Relaxed surfaces of Cd2Ag2P3S9 (C2/m)

Miller indices refer to the conventional cell with roughly a = 6.4 Å, b = 33.2 Å, c = 7.7 Å, beta = 106.2°. A slab's termination, or an adsorbate's site, needn't be the most stable one. Unless it was free, the lattice is the bulk crystal's, which may come from another functional.

A (001) slab (8 Ag, 8 Cd, 12 P and 36 S atoms), relaxed in r2SCAN:
64
Lattice="6.371 0 0 -3.1855 16.6331 0 0 0 24.8728" pbc="T T F"
S 2.492 3.795 7.236
S -0.697 12.832 7.228
S 1.928 -0.001 7.315
S 5.273 1.619 7.302
S 5.154 5.805 7.266
S 2.171 7.219 7.336
S -1.019 9.406 7.336
S 1.962 10.823 7.262
S 2.086 15.011 7.302
Ag 0.069 3.747 7.671
Ag 3.25 12.88 7.664
P 6.359 -0.001 7.895
P 3.229 5.573 7.892
P 0.038 11.055 7.887
Cd 3.195 1.843 9.016
Cd 0.011 7.441 8.992
Cd 3.193 9.19 8.99
Cd 0.005 14.786 9.01
P -3.162 16.631 10.142
P 3.179 5.594 10.158
P -0.012 11.039 10.154
Ag -0.042 3.767 10.62
Ag 3.139 12.868 10.611
S 1.121 1.614 10.737
S 4.247 7.236 10.688
S 1.058 9.4 10.687
S -1.946 10.784 10.748
S -2.065 15.018 10.739
S 1.265 16.631 10.714
S 3.879 3.804 10.846
S 1.246 5.85 10.752
S 0.69 12.83 10.839
S 0.368 3.803 14.034
S 3.55 12.829 14.027
S 3.123 1.616 14.134
S 3.004 5.85 14.125
S -0.187 10.784 14.121
S -0.063 15.019 14.135
S 6.164 0.002 14.159
S 0.001 7.233 14.186
S 3.182 9.397 14.185
Ag 4.29 3.766 14.262
Ag 1.101 12.867 14.253
P 4.22 0.002 14.731
P 1.071 5.594 14.719
P 4.251 11.039 14.715
Cd 1.054 1.847 15.863
Cd 4.237 7.443 15.883
Cd 1.048 9.192 15.881
Cd -2.137 14.79 15.857
P 4.256 0.001 16.978
P 1.021 5.578 16.985
P 4.2 11.06 16.981
Ag 4.179 3.753 17.209
Ag 0.99 12.886 17.202
S 2.077 7.227 17.537
S -1.113 9.415 17.536
S 2.316 0.001 17.558
S 5.343 1.622 17.571
S 1.756 3.801 17.644
S -0.904 5.811 17.611
S 2.276 10.828 17.607
S -1.434 12.839 17.637
S 2.157 15.014 17.571

A (021) slab (8 Ag, 8 Cd, 12 P and 36 S atoms), relaxed in r2SCAN:
64
Lattice="6.371 0 0 1.0585 17.9895 0 0 0 29.3519" pbc="T T F"
S 4.007 3.349 7.167
S 0.59 1.928 7.367
P 5.117 2.064 8.243
S 4.361 0.18 8.488
Ag 1.924 0.345 8.727
Cd 2.062 3.541 8.801
S 1.973 16.155 9.291
S 5.035 14.712 9.926
S 6.522 4.641 10.082
P 5.391 2.997 10.317
P 3.103 14.938 10.478
S 2.026 13.206 10.592
Cd 6.321 17.069 10.802
S 3.534 3.573 10.957
S 5.643 11.171 11.302
Ag 2.209 1.551 11.465
S 6.121 1.56 11.589
Ag 3.227 11.38 11.699
S 1.934 9.327 12.102
Cd 6.314 13.68 12.212
P 3.164 15.825 12.546
S 4.282 17.534 12.481
P 6.38 9.783 12.591
S 5.336 8.044 12.723
S 1.229 16.05 13.087
S 2.15 6.035 13.539
S 4.266 14.558 13.716
S 5.166 4.738 14.023
Cd 3.175 8.487 14.318
Ag 3.103 12.52 14.415
S 7.027 12.563 14.64
S 2.53 2.817 14.712
P 3.23 4.733 14.664
P 6.327 10.646 14.688
Ag 6.453 2.859 14.937
Cd 6.382 6.892 15.033
S 4.39 10.641 15.329
S 5.291 0.822 15.636
S 1.036 9.344 15.813
S 3.015 17.319 16.264
S 4.22 7.335 16.629
P 3.177 5.596 16.761
P 1.08 17.544 16.806
S 6.333 15.835 16.87
Cd 3.243 1.699 17.14
S 1.252 6.052 17.25
Ag 6.33 3.999 17.653
S 3.436 13.82 17.763
Ag 0.976 13.828 17.887
S 3.914 4.208 18.05
S 6.023 11.806 18.395
Cd 4.294 16.3 18.55
S 1.159 2.173 18.76
P 0.083 0.441 18.874
P 4.166 12.382 19.034
S 3.035 10.738 19.27
S 4.522 0.667 19.426
S 2.271 17.213 20.061
Cd 1.123 11.838 20.55
Ag 1.262 15.034 20.625
S 5.195 15.199 20.864
P 4.44 13.315 21.109
S 2.596 13.451 21.984
S 5.55 12.03 22.185
